Relaxed point defects in HfCu4Te4 (P-43m)

Each is one defect in a periodic cell, named by the atoms that it adds and removes. Nearby atoms may have rearranged, and its site needn't be the most stable one. Unless it was free, the lattice is the bulk crystal's, which may come from another functional.

One Te vacancy (Cu24Hf6Te23, charge +2), loosely relaxed in r2SCAN:
53
Lattice="-6.0628 -6.0628 6.0628 -6.0628 6.0628 6.0628 -6.0628 0 -12.1255" pbc="T T T"
Cu -6.404 -0.344 -8.874
Te -7.66 1.518 -7.63
Hf -12.094 -6.006 -6.006
Cu -9.116 -0.033 -6.033
Hf -6.099 -0.039 -6.026
Te -7.7 -1.664 -4.508
Te -4.557 1.507 -4.467
Te -10.556 1.558 -4.514
Cu -12.086 -0.036 -3.064
Cu -6.163 -0.101 -2.979
Cu -9.087 3.023 -3.042
Te -7.715 -4.527 -1.671
Cu -7.844 -1.767 -1.738
Te -10.561 -1.653 -1.645
Te -4.474 -1.559 -1.566
Te -13.673 1.524 -1.626
Te -7.602 1.585 -1.56
Te -10.593 4.475 -1.582
Cu -14.897 -0.353 -0.365
Cu -6.163 -2.992 -0.108
Cu -9.029 -0.086 -0.091
Cu -9.133 -6.035 -0.014
Cu -12.1 -3.068 -0.023
Hf -12.078 -0.035 -0.045
Hf -6.075 -0.018 -0.003
Cu -3.049 0.006 0.011
Cu -12.13 2.994 0.009
Cu -6.037 3.05 -0.003
Te -13.68 -1.588 1.521
Te -10.506 1.513 1.502
Te -7.657 4.506 1.521
Te -7.616 -1.575 1.598
Te -4.508 1.559 1.558
Cu -9.14 -3.056 3.009
Cu -12.109 0.022 2.989
Cu -6.049 0.004 3.041
Cu -9.106 3.019 2.998
Cu -3.062 3.026 3.06
Te -7.651 -4.608 4.477
Te -4.508 -1.592 4.494
Te -10.57 -1.548 4.472
Te -7.623 1.56 4.484
Te -4.635 4.529 4.453
Cu -6.385 -2.822 5.766
Hf -12.173 0.005 5.998
Cu -9.108 0.009 6.032
Cu -6.048 3.006 6.038
Hf -6.071 0.01 6.068
Te -10.617 1.589 7.548
Te -7.648 4.463 7.505
Te -7.666 -1.572 7.619
Cu -12.166 0.018 9.014
Cu -9.126 2.985 9.054

One Te vacancy (Cu24Hf6Te23, charge -2), loosely relaxed in r2SCAN:
53
Lattice="-6.0628 -6.0628 6.0628 -6.0628 6.0628 6.0628 -6.0628 0 -12.1255" pbc="T T T"
Cu -5.963 0.137 -9.158
Te -10.467 -1.468 -7.641
Te -7.55 1.559 -7.621
Cu -11.748 -3.176 -6.137
Hf -12.066 -0.002 -6.043
Cu -9.024 0.049 -6.008
Hf -6.076 0.002 -5.98
Hf -11.997 -5.974 -5.794
Te -13.519 -1.679 -4.517
Te -10.53 1.589 -4.485
Cu -10.58 -4.499 -4.407
Te -7.654 -1.597 -4.442
Cu -12.037 -0.028 -3.025
Cu -6.089 -0.005 -3.008
Cu -15.124 3.04 -3.009
Cu -9.073 3.092 -2.992
Cu -15.117 -2.951 -2.936
Te -13.571 1.61 -1.6
Te -10.577 4.604 -1.577
Te -7.629 -4.46 -1.539
Te -10.527 -1.592 -1.538
Te -16.623 -1.501 -1.515
Te -4.498 -1.523 -1.539
Te -7.619 1.575 -1.532
Cu -15.328 0.429 -0.08
Cu -9.099 -6.008 0.019
Cu -12.151 -2.966 0.041
Cu -6.035 -3.03 0.02
Hf -12.111 0.014 -0.001
Cu -9.094 -0.012 0.019
Hf -6.041 0.033 0.034
Cu -2.988 0.008 -0.006
Cu -12.086 3.094 0.02
Cu -6.046 3.053 0.025
Te -13.799 -1.408 1.541
Te -10.573 -4.456 1.615
Te -7.591 -1.551 1.588
Te -10.548 1.572 1.579
Te -4.454 1.596 1.573
Te -7.638 4.519 1.58
Cu -6.018 0.032 3.03
Cu -9.026 -3.053 3.125
Cu -12.157 0.036 3.051
Cu -9.089 3.036 3.076
Te -10.558 -1.529 4.51
Te -7.591 1.537 4.517
Te -7.528 -4.522 4.557
Cu -6.055 3.056 6.043
Hf -12.134 0.021 6.082
Cu -9.024 -0.047 6.114
Te -7.675 4.433 7.567
Te -10.526 1.526 7.653
Cu -12.112 -0.017 9.112

One Te vacancy (Cu24Hf6Te23, charge +1, atomic moments summing to 0.5 μB), relaxed in r2SCAN:
53
Lattice="-6.0628 -6.0628 6.0628 -6.0628 6.0628 6.0628 -6.0628 0 -12.1255" pbc="T T T"
Cu -6.325 -0.264 -8.913
Te -7.649 1.524 -7.627
Cu -3.07 0.019 -6.079
Cu -9.115 -0.021 -6.035
Hf -6.105 -0.047 -6.039
Te -7.704 -1.669 -4.517
Te -4.563 1.497 -4.473
Te -10.564 1.559 -4.514
Cu -12.095 -0.032 -3.062
Cu -6.165 -0.104 -2.987
Cu -9.094 3.029 -3.047
Cu -7.831 -1.77 -1.764
Te -7.715 -4.529 -1.667
Te -10.561 -1.657 -1.651
Te -4.477 -1.562 -1.571
Te -13.672 1.527 -1.61
Te -7.608 1.587 -1.567
Te -10.589 4.48 -1.577
Cu -14.928 -0.289 -0.296
Cu -6.164 -2.992 -0.11
Cu -9.028 -0.098 -0.101
Cu -12.1 -3.066 -0.021
Hf -12.086 -0.039 -0.046
Hf -6.078 -0.022 -0.011
Cu -3.047 0.004 0.011
Hf -0.037 -0.014 -0.007
Cu -12.124 2.992 0.003
Cu -6.043 3.05 -0.005
Te -13.673 -1.588 1.528
Te -10.51 1.504 1.498
Te -4.511 1.552 1.548
Te -7.653 4.505 1.522
Te -7.619 -1.572 1.596
Cu -9.154 -3.055 2.999
Cu -12.111 0.016 2.991
Cu -6.049 0.006 3.038
Cu -9.11 3.013 2.992
Cu -3.048 3.014 3.043
Te -4.576 4.505 4.445
Te -7.666 -4.552 4.471
Te -4.507 -1.585 4.498
Te -10.574 -1.543 4.478
Te -7.626 1.558 4.482
Cu -6.312 -2.851 5.829
Hf -12.182 0.008 6.004
Cu -9.111 0.014 6.038
Cu -6.055 3.013 6.041
Hf -6.076 0.004 6.06
Te -7.662 -1.569 7.612
Te -10.628 1.581 7.554
Te -7.664 4.45 7.565
Cu -12.166 0.013 9.038
Cu -9.135 2.979 9.066

One Te vacancy (Cu24Hf6Te23, charge -1, atomic moments summing to 0.6 μB), loosely relaxed in r2SCAN:
53
Lattice="-6.0628 -6.0628 6.0628 -6.0628 6.0628 6.0628 -6.0628 0 -12.1255" pbc="T T T"
Cu -9.059 -3.006 -9.09
Cu -6.022 0.118 -9.144
Te -10.503 -1.549 -7.577
Te -7.585 1.571 -7.614
Cu -12.111 3.056 -6.055
Cu -11.983 -3.066 -6.019
Hf -12.079 0.013 -6.023
Cu -9.041 0.019 -6.012
Hf -6.056 0.017 -6.019
Hf -11.986 -5.989 -5.887
Cu -10.548 -4.517 -4.466
Te -13.593 -1.605 -4.471
Te -7.614 -1.579 -4.472
Te -10.531 1.589 -4.479
Cu -15.139 -2.98 -2.967
Cu -12.061 0.002 -2.993
Cu -6.067 0.01 -3.025
Cu -9.057 3.064 -2.993
Te -7.621 -4.444 -1.569
Te -10.527 -1.58 -1.553
Te -13.647 1.587 -1.558
Te -10.558 4.602 -1.609
Te -16.63 -1.532 -1.535
Te -4.478 -1.512 -1.545
Te -7.596 1.578 -1.536
Cu -9.076 -5.998 -0.014
Cu -12.139 -2.968 0.023
Cu -6.033 -3.018 0.001
Hf -12.092 0.016 0.002
Cu -9.08 -0.004 0.002
Hf -6.037 0.024 0.03
Cu -2.987 0.014 0.024
Cu -15.213 0.183 0.009
Cu -12.093 3.085 -0.012
Cu -6.034 3.054 0.029
Te -10.56 -4.459 1.587
Te -7.585 -1.546 1.587
Te -13.753 -1.447 1.563
Te -10.531 1.59 1.564
Te -4.461 1.575 1.592
Te -7.623 4.539 1.573
Cu -9.035 -3.045 3.092
Cu -6.014 0.001 3.064
Cu -12.134 0.054 3.05
Cu -9.067 3.046 3.069
Te -10.548 -1.528 4.51
Te -7.583 1.552 4.528
Te -7.541 -4.511 4.567
Hf -12.124 0.033 6.069
Cu -9.043 -0.02 6.101
Te -10.529 1.55 7.642
Te -7.62 4.492 7.615
Cu -12.104 0.004 9.117

One interstitial Te atom (Cu24Hf6Te25, charge -2), loosely relaxed in r2SCAN:
55
Lattice="-6.0628 -6.0628 6.0628 -6.0628 6.0628 6.0628 -6.0628 0 -12.1255" pbc="T T T"
Cu -6.089 -0.013 -9.204
Te -7.632 1.459 -7.733
Cu -9.086 0 -6.084
Hf -6.043 -0.044 -6.112
Cu -12.066 3.092 -6.065
Te -11.014 -4.17 -4.609
Te -7.625 -1.573 -4.552
Te -10.549 1.562 -4.515
Te -4.425 1.304 -4.445
Cu -9.013 3.062 -3.128
Cu -8.973 -3.14 -3.011
Cu -15.119 -2.965 -3.003
Cu -6.119 -0.065 -3.015
Cu -12.151 0.042 -3.017
Te -10.507 4.528 -1.666
Te -10.582 -1.471 -1.615
Te -7.626 1.517 -1.553
Te -13.643 1.661 -1.647
Te -4.517 -1.571 -1.539
Te -16.519 -1.475 -1.489
Te -7.865 -4.045 -0.787
Cu -11.809 -3.329 -0.334
Cu -3.036 0.023 -0.076
Cu -12.059 3.065 -0.072
Cu -9.085 -0.02 -0.033
Hf -6.047 0.032 0.027
Cu -15.35 0.409 -0.02
Cu -6.018 3.013 -0.042
Cu -9.064 5.907 0.073
Hf -12.394 -0.031 0.159
Cu -5.92 -2.849 0.318
Te -10.498 1.53 1.446
Te -13.086 -2.321 1.55
Te -4.42 1.612 1.517
Te -7.5 4.437 1.533
Te -7.606 -1.377 1.713
Te -14.196 0.62 2.29
Cu -9.196 -2.978 2.9
Cu -11.911 -0.328 2.946
Cu -3.07 -2.972 3.026
Cu -6.027 0.191 3.04
Cu -9.149 3.057 2.963
Te -7.692 -4.533 4.312
Te -4.55 -1.468 4.442
Te -7.602 1.69 4.495
Te -10.461 -1.565 4.587
Cu -6.348 -2.871 5.823
Hf -12.187 0.122 5.945
Hf -6.147 -5.997 5.98
Cu -9.075 0.113 6.031
Hf -6.083 0.072 6.046
Te -7.699 -1.441 7.589
Te -7.65 4.506 7.554
Te -10.519 1.515 7.652
Cu -12.069 -0.047 9.068

One interstitial Te atom (Cu24Hf6Te25, charge -1, atomic moments summing to 0.7 μB), loosely relaxed in r2SCAN:
55
Lattice="-6.0628 -6.0628 6.0628 -6.0628 6.0628 6.0628 -6.0628 0 -12.1255" pbc="T T T"
Cu -6.091 -0.012 -9.168
Te -7.652 1.458 -7.711
Hf -6.073 -0.064 -6.094
Cu -9.101 -0.018 -6.06
Cu -12.074 3.098 -6.07
Te -10.964 -4.192 -4.577
Te -7.647 -1.604 -4.518
Te -4.468 1.359 -4.456
Te -10.551 1.577 -4.519
Cu -9.012 3.061 -3.123
Cu -9.004 -3.23 -3.039
Cu -15.132 -2.967 -3.009
Cu -6.128 -0.061 -3.012
Cu -12.146 0.055 -3.025
Te -13.647 1.672 -1.653
Te -10.574 -1.457 -1.629
Te -10.531 4.504 -1.638
Te -4.513 -1.554 -1.546
Te -16.527 -1.467 -1.497
Te -7.631 1.528 -1.549
Te -7.872 -4.053 -0.878
Cu -11.817 -3.319 -0.374
Cu -3.032 0.028 -0.057
Cu -15.331 0.418 -0.058
Cu -9.081 -0.019 -0.03
Hf -6.05 0.036 0.029
Cu -12.088 3.048 -0.04
Cu -6.032 3.029 -0.037
Hf -12.336 -0.015 0.108
Cu -9.099 5.948 0.052
Cu -5.947 -2.844 0.272
Te -10.486 1.543 1.449
Te -1.578 -1.549 1.504
Te -4.435 1.62 1.526
Te -7.525 4.483 1.519
Te -13.045 -2.299 1.573
Te -7.612 -1.385 1.714
Te -14.173 0.417 2.282
Cu -9.169 -2.993 2.94
Cu -11.794 -0.312 2.901
Cu -3.084 -2.97 2.999
Cu -6.029 0.181 3.045
Cu -9.134 3.076 2.962
Te -7.669 -4.516 4.359
Te -4.546 -1.476 4.45
Te -7.607 1.692 4.49
Te -10.453 -1.562 4.61
Cu -6.31 -2.871 5.875
Hf -12.197 0.124 5.926
Hf -6.131 -6.002 6.003
Cu -9.073 0.126 6.038
Hf -6.086 0.074 6.043
Te -7.696 -1.434 7.601
Te -10.556 1.533 7.625
Cu -12.08 -0.027 9.066

Te in place of one Cu atom (Cu23Hf6Te25, charge +1), relaxed in r2SCAN:
54
Lattice="-6.0628 -6.0628 6.0628 -6.0628 6.0628 6.0628 -6.0628 0 -12.1255" pbc="T T T"
Cu -6.124 -0.14 -9.062
Cu -9.048 2.942 -9.044
Te -7.632 1.473 -7.559
Cu -12.042 -3.099 -5.997
Hf -12.05 -0.102 -6.006
Cu -9.057 -0.081 -5.992
Hf -5.939 0.004 -6.048
Te -10.6 1.73 -4.535
Te -10.484 -4.838 -4.43
Te -10.44 -1.724 -4.354
Te -7.309 -1.647 -4.425
Cu -12.065 -0.105 -2.992
Cu -5.948 0.037 -2.964
Cu -15.115 2.917 -3.01
Cu -9.042 2.963 -2.966
Te -7.63 -4.466 -1.571
Te -13.617 1.466 -1.587
Te -10.505 4.494 -1.567
Te -4.447 -1.56 -1.522
Te -7.585 1.531 -1.526
Te -10.5 -1.652 -1.224
Cu -15.125 -0.15 -0.079
Cu -12.022 2.982 -0.072
Cu -9.049 -6.026 -0.011
Cu -6.073 -3.026 -0.013
Hf -6.031 -0.025 0.035
Cu -3.011 0.023 0.028
Cu -6.052 3.052 0.006
Cu -12.198 -3.084 0.124
Hf -12.127 0 0.128
Cu -9.043 0.046 0.114
Te -4.488 1.588 1.546
Te -10.507 -4.492 1.604
Te -13.71 -1.576 1.622
Te -7.595 -1.565 1.597
Te -10.534 1.58 1.608
Te -7.634 4.514 1.57
Cu -6.052 0.038 3.014
Cu -9.044 -3.023 3.088
Cu -12.147 0.034 3.069
Cu -9.035 3.027 3.083
Te -4.473 -1.521 4.301
Te -4.515 4.458 4.429
Te -10.586 -1.553 4.469
Te -7.606 1.505 4.507
Te -7.56 -4.484 4.55
Cu -9.148 0.025 6.011
Cu -6.12 3.017 6.014
Hf -6.081 5.933 6.044
Hf -12.146 0.003 6.053
Te -7.825 -1.525 7.606
Te -10.575 1.57 7.605
Te -7.677 4.454 7.629
Cu -12.114 0.011 9.078

Te in place of one Hf atom (Cu24Hf5Te25, charge -2), loosely relaxed in r2SCAN:
54
Lattice="-6.0628 -6.0628 6.0628 -6.0628 6.0628 6.0628 -6.0628 0 -12.1255" pbc="T T T"
Te -7.629 -1.581 -10.251
Cu -9.057 2.968 -9.129
Cu -5.995 0.031 -9.028
Te -10.536 -1.517 -7.616
Te -7.569 1.574 -7.604
Cu -9.065 0.022 -6.072
Hf -6.079 -0.037 -6.056
Cu -12.07 -2.934 -6.011
Hf -12.121 -0.01 -6.046
Cu -12.059 2.927 -6.005
Te -10.677 -4.614 -4.622
Te -7.656 -1.588 -4.485
Te -13.668 -1.521 -4.455
Te -10.514 1.526 -4.466
Cu -9.282 -3.177 -3.183
Cu -12.106 0.02 -2.994
Cu -6.095 -0.021 -3.047
Cu -15.207 2.953 -2.979
Cu -9.092 3.066 -3.026
Te -7.659 -4.477 -1.586
Te -10.536 -1.566 -1.566
Te -4.539 -1.557 -1.576
Te -7.613 1.571 -1.582
Te -16.316 -1.566 -1.543
Te -13.636 1.58 -1.509
Te -10.529 4.507 -1.522
Cu -9.085 -6.049 -0.009
Cu -12.102 -3.018 0.016
Cu -6.114 -3.019 -0.033
Hf -12.105 -0.024 0.019
Cu -9.087 0.011 -0.026
Hf -6.075 0.008 -0.007
Cu -3.132 0.084 0.015
Cu -12.088 3.039 0.04
Cu -6.057 3.051 -0.029
Cu -15.065 0.044 0.069
Te -7.641 -1.539 1.549
Te -7.615 4.508 1.538
Te -10.578 -4.525 1.556
Te -13.641 -1.555 1.605
Te -10.538 1.556 1.579
Te -4.535 1.583 1.559
Cu -9.167 -3.009 2.98
Cu -12.13 0.031 3.043
Cu -6.054 -0.012 3.028
Cu -9.078 3.043 3.042
Te -7.623 -4.182 4.497
Te -10.573 -1.515 4.503
Te -7.621 1.526 4.5
Te -6.842 5.281 5.302
Hf -12.153 0.033 6.05
Cu -9.093 0.001 6.091
Te -10.579 1.594 7.582
Cu -12.045 0.038 9.011

Te in place of one Hf atom (Cu24Hf5Te25, charge -4), loosely relaxed in r2SCAN:
54
Lattice="-6.0628 -6.0628 6.0628 -6.0628 6.0628 6.0628 -6.0628 0 -12.1255" pbc="T T T"
Cu -5.836 0.026 -8.96
Te -7.517 1.544 -7.677
Cu -11.94 2.983 -6.169
Cu -11.904 -2.864 -6.057
Hf -12.067 0.022 -6.112
Cu -8.999 -0.009 -6.141
Hf -6.06 -0.03 -6.043
Cu -3.008 0.004 -5.936
Te -10.608 -4.593 -4.608
Te -13.622 -1.561 -4.564
Te -7.666 -1.606 -4.52
Te -10.425 1.415 -4.509
Te -13.086 4.085 -4.067
Cu -9.224 -3.177 -3.138
Cu -15.103 -3.014 -3.053
Cu -6.207 0.023 -3.054
Cu -9.18 3.077 -3.078
Cu -12.109 -0.02 -3.033
Te -16.426 -1.582 -1.561
Te -10.552 -1.578 -1.562
Te -4.762 -1.613 -1.633
Te -7.704 1.625 -1.591
Te -7.679 -4.528 -1.512
Te -13.691 1.514 -1.532
Te -10.441 4.471 -1.381
Te -1.239 -0.329 -0.32
Cu -3.594 0.073 -0.158
Cu -12.11 -3.049 0.007
Cu -15.099 -0.034 0.045
Hf -12.152 -0.035 0.013
Cu -9.172 0.026 -0.005
Hf -6.242 0.028 -0.013
Cu -12.139 2.991 0.026
Cu -6.149 3.078 -0.004
Cu -6.176 -3.03 0.053
Te -4.599 1.613 1.527
Te -10.608 -4.511 1.617
Te -13.653 -1.596 1.607
Te -7.761 -1.53 1.579
Te -10.599 1.544 1.609
Te -7.601 4.529 1.656
Cu -6.118 0.023 2.986
Cu -12.157 -0.01 3.074
Cu -9.134 3.062 3.07
Cu -9.179 -3.144 3.183
Te -7.101 -4.033 4.099
Te -4.387 -1.424 4.387
Te -10.596 -1.531 4.534
Te -7.59 1.6 4.481
Cu -9.04 0.024 6.016
Hf -12.123 0.029 6.143
Te -10.46 1.601 7.523
Cu -9.044 3.083 9.008
Cu -11.963 -0.099 9.105

Te in place of one Hf atom (Cu24Hf5Te25, charge -1, atomic moments summing to 0.7 μB), loosely relaxed in r2SCAN:
54
Lattice="-6.0628 -6.0628 6.0628 -6.0628 6.0628 6.0628 -6.0628 0 -12.1255" pbc="T T T"
Te -7.585 -1.479 -10.334
Cu -9.121 3.028 -9.065
Cu -5.977 0.083 -9.029
Te -10.521 -1.55 -7.622
Te -7.585 1.594 -7.608
Cu -9.067 0.02 -6.086
Hf -6.076 -0.009 -6.062
Cu -12.035 -2.952 -5.967
Hf -12.106 -0.048 -6.038
Cu -12.027 2.924 -6.006
Te -10.633 -4.583 -4.581
Te -7.646 -1.565 -4.488
Te -10.516 1.515 -4.47
Te -13.678 -1.548 -4.445
Cu -9.234 -3.136 -3.147
Cu -6.109 0.02 -3.054
Cu -12.121 0.017 -3
Cu -9.096 3.064 -3.025
Te -7.631 -4.468 -1.578
Te -4.594 -1.551 -1.577
Te -10.538 -1.549 -1.562
Te -7.628 1.574 -1.562
Te -16.393 -1.484 -1.493
Te -13.644 1.595 -1.531
Te -10.538 4.523 -1.539
Cu -9.08 -6.035 -0.025
Cu -12.106 -3.002 0.014
Cu -6.107 -3.018 0.017
Hf -12.112 0.001 0.013
Cu -9.101 0.012 0.004
Hf -6.102 0.013 0.017
Cu -3.118 0.115 0.019
Cu -6.037 3.042 -0.036
Cu -12.094 3.057 0.026
Cu -15.06 0.084 0.094
Te -10.573 -4.512 1.545
Te -7.621 4.498 1.493
Te -13.649 -1.549 1.605
Te -7.648 -1.549 1.584
Te -10.55 1.573 1.576
Te -4.53 1.587 1.574
Cu -9.115 -3.093 3.04
Cu -12.113 0.028 3.04
Cu -6.025 -0.044 3.024
Cu -9.071 3.048 3.057
Te -10.55 -1.531 4.495
Te -7.617 1.465 4.495
Te -7.561 -4.274 4.568
Te -7.136 4.962 5.024
Hf -12.124 0.031 6.035
Cu -9.091 -0.028 6.103
Te -10.554 1.583 7.598
Cu -12.043 0.043 9.032
Cu -9.074 3.02 9.072

Te in place of one Hf atom (Cu24Hf5Te25, charge -3, atomic moments summing to 0.7 μB), loosely relaxed in r2SCAN:
54
Lattice="-6.0628 -6.0628 6.0628 -6.0628 6.0628 6.0628 -6.0628 0 -12.1255" pbc="T T T"
Cu -5.821 0.046 -8.956
Te -10.45 -1.414 -7.711
Te -7.512 1.559 -7.676
Hf -12.08 0.015 -6.102
Cu -9.009 0.041 -6.134
Cu -11.958 3.011 -6.131
Cu -11.891 -2.87 -6.034
Hf -6.06 -0.024 -6.042
Cu -3.005 -0.001 -5.932
Te -10.581 -4.587 -4.6
Te -13.623 -1.568 -4.548
Te -7.682 -1.583 -4.529
Te -10.46 1.458 -4.515
Te -13.147 4.126 -4.051
Cu -9.21 -3.16 -3.135
Cu -6.207 0.027 -3.058
Cu -9.169 3.074 -3.067
Cu -12.115 -0.007 -3.034
Te -4.774 -1.645 -1.663
Te -16.463 -1.587 -1.582
Te -10.553 -1.565 -1.573
Te -7.695 1.627 -1.577
Te -7.688 -4.535 -1.524
Te -13.697 1.513 -1.534
Te -10.441 4.477 -1.382
Te -1.163 -0.317 -0.293
Cu -3.553 -0.059 -0.156
Cu -12.099 -3.038 0.003
Cu -6.189 -3.042 0.037
Cu -15.113 -0.04 0.026
Hf -12.149 -0.034 0.009
Cu -9.165 0.03 -0.018
Hf -6.219 0.006 -0.023
Cu -12.146 3.002 0.027
Cu -6.112 3.059 0.01
Te -4.543 1.555 1.499
Te -10.606 -4.509 1.614
Te -13.662 -1.592 1.593
Te -7.748 -1.526 1.569
Te -10.598 1.543 1.598
Te -7.585 4.525 1.658
Cu -3.027 -2.983 2.958
Cu -6.101 0.021 2.986
Cu -12.154 -0.015 3.067
Cu -9.125 3.047 3.059
Cu -9.172 -3.121 3.155
Te -7.139 -4.042 4.155
Te -10.591 -1.539 4.531
Te -7.592 1.596 4.494
Cu -9.049 0.012 6.031
Hf -12.134 0.019 6.113
Te -10.489 1.595 7.524
Cu -9.065 -3.04 9.061
Cu -11.957 -0.042 9.097

Cu in place of one Te atom (Cu25Hf6Te23, charge -1), loosely relaxed in r2SCAN:
54
Lattice="-6.0628 -6.0628 6.0628 -6.0628 6.0628 6.0628 -6.0628 0 -12.1255" pbc="T T T"
Cu -6.107 0.344 -9.19
Cu -9.169 3.094 -9
Te -7.687 1.599 -7.553
Te -10.64 -1.648 -7.458
Cu -3.096 0.032 -6.071
Hf -12.178 0.029 -5.999
Cu -9.139 -0.01 -6.023
Hf -6.148 0.014 -5.989
Hf -12.009 -5.904 -5.858
Cu -12.182 -3.112 -5.737
Te -10.572 1.593 -4.504
Cu -10.449 -4.502 -4.449
Te -7.733 -1.566 -4.411
Cu -12.085 0.005 -3.031
Cu -6.107 0.001 -2.993
Cu -9.17 3.085 -2.95
Te -13.655 1.571 -1.673
Te -7.749 -4.42 -1.578
Te -10.674 4.653 -1.63
Te -10.59 -1.559 -1.546
Te -16.63 -1.457 -1.474
Te -4.544 -1.522 -1.52
Te -7.665 1.577 -1.52
Cu -12.112 -3.023 0.024
Cu -6.132 -3.001 0.002
Hf -12.209 0.021 0.012
Cu -9.14 -0.011 0.008
Cu -3.062 0.037 0.029
Cu -12.244 3.048 0.012
Cu -6.093 3.069 0.028
Hf -6.11 0.031 0.06
Cu -15.154 0.162 0.116
Te -10.593 1.604 1.541
Te -10.586 -4.511 1.611
Te -13.681 -1.635 1.578
Te -7.674 -1.545 1.608
Te -1.591 -1.491 1.575
Te -4.54 1.571 1.618
Te -7.659 4.555 1.587
Cu -14.052 1.764 1.658
Cu -12.249 0.097 2.994
Cu -9.117 -3.042 3.13
Cu -3.07 -2.954 3.052
Cu -6.082 -0.031 3.104
Cu -9.137 3.063 3.058
Te -10.63 -1.482 4.503
Te -7.632 1.604 4.535
Te -7.612 -4.492 4.594
Hf -12.21 0.073 6.059
Cu -9.139 0.059 6.087
Cu -6.089 3.115 6.091
Te -10.623 1.601 7.642
Te -7.701 -1.501 7.697
Cu -12.153 0.029 9.153

Cu in place of one Te atom (Cu25Hf6Te23, charge -3), loosely relaxed in r2SCAN:
54
Lattice="-6.0628 -6.0628 6.0628 -6.0628 6.0628 6.0628 -6.0628 0 -12.1255" pbc="T T T"
Cu -6.009 0.08 -9.134
Te -7.569 1.576 -7.638
Cu -11.525 -3.265 -6.128
Cu -9.1 0.123 -6.054
Cu -3.1 -0.014 -6.005
Hf -6.176 0 -5.933
Hf -12.009 -5.862 -5.8
Te -13.539 -1.726 -4.584
Te -10.572 1.609 -4.524
Te -7.816 -1.533 -4.377
Te -4.499 1.508 -4.406
Cu -10.516 -4.583 -4.235
Cu -12.073 -0.078 -3.113
Cu -6.158 -0.005 -2.956
Cu -15.148 -2.889 -2.923
Cu -9.236 3.072 -2.913
Te -13.471 1.701 -1.85
Te -7.772 -4.453 -1.517
Te -10.693 -1.526 -1.452
Te -4.583 -1.54 -1.495
Te -16.608 -1.407 -1.459
Te -7.715 1.545 -1.47
Te -10.677 4.558 -1.477
Cu -15.536 1.22 -0.293
Cu -3.045 0.01 0.014
Cu -6.096 3.039 0.025
Cu -12.107 -3.075 0.085
Cu -6.152 -3.032 0.051
Cu -9.2 -0.025 0.066
Hf -6.114 0.033 0.089
Hf -12.503 0.055 0.104
Cu -12.273 3.06 0.114
Te -7.675 -1.524 1.646
Te -1.64 -1.543 1.555
Te -10.669 1.534 1.58
Te -4.504 1.623 1.589
Cu -14.085 1.721 1.644
Te -7.67 4.478 1.587
Te -13.597 -1.795 1.743
Cu -9.224 3.046 3.042
Cu -3.137 -3.013 3.068
Cu -12.267 0.041 3.071
Cu -6.105 0.114 3.055
Cu -9.107 -3.044 3.159
Te -7.628 -4.573 4.52
Te -10.62 -1.511 4.542
Te -4.473 -1.38 4.47
Te -7.685 1.633 4.535
Hf -12.232 0.028 6.08
Cu -9.092 -0.026 6.12
Hf -6.109 0.061 6.078
Cu -6.101 3.142 6.076
Te -10.62 1.539 7.643
Cu -12.167 -0.046 9.122

Cu in place of one Te atom (Cu25Hf6Te23, charge -2, atomic moments summing to 0.6 μB), loosely relaxed in r2SCAN:
54
Lattice="-6.0628 -6.0628 6.0628 -6.0628 6.0628 6.0628 -6.0628 0 -12.1255" pbc="T T T"
Cu -5.983 0.197 -9.162
Te -7.618 1.56 -7.625
Te -10.628 -1.563 -7.531
Cu -9.128 0.033 -6.05
Hf -6.158 0 -5.975
Cu -3.094 0.019 -6.039
Cu -12.056 -3.102 -5.855
Hf -12.033 -5.827 -5.81
Te -10.567 1.6 -4.515
Cu -10.472 -4.458 -4.438
Te -7.765 -1.557 -4.402
Cu -12.096 0.005 -3.057
Cu -6.126 0.001 -2.987
Cu -15.213 -2.938 -2.896
Cu -9.179 3.075 -2.944
Te -13.629 1.594 -1.705
Te -7.763 -4.435 -1.563
Te -10.628 -1.543 -1.529
Te -4.564 -1.521 -1.509
Te -7.676 1.572 -1.508
Te -10.657 4.588 -1.545
Te -16.635 -1.422 -1.441
Cu -12.129 -3.043 0.02
Cu -6.151 -3.007 0.009
Hf -12.266 0.042 0.038
Cu -9.166 -0.01 0.016
Cu -3.057 0.028 0.02
Cu -6.091 3.065 0.024
Hf -6.107 0.041 0.067
Cu -15.16 0.188 0.135
Cu -12.239 3.046 0.056
Te -10.59 -4.518 1.614
Te -13.668 -1.682 1.603
Te -7.68 -1.528 1.607
Te -1.611 -1.519 1.556
Te -10.599 1.588 1.568
Te -4.523 1.6 1.608
Te -7.65 4.534 1.593
Cu -14.057 1.768 1.664
Cu -12.256 0.082 3.014
Cu -9.127 -3.021 3.128
Cu -3.074 -2.95 3.052
Cu -6.086 0.02 3.076
Cu -9.156 3.075 3.061
Te -7.654 -4.516 4.539
Te -10.638 -1.481 4.509
Te -7.648 1.613 4.52
Cu -9.131 0.044 6.095
Hf -6.124 0.045 6.104
Hf -12.214 0.068 6.065
Cu -6.098 3.114 6.088
Te -7.648 -1.561 7.648
Te -10.628 1.594 7.641
Cu -12.161 0.025 9.148
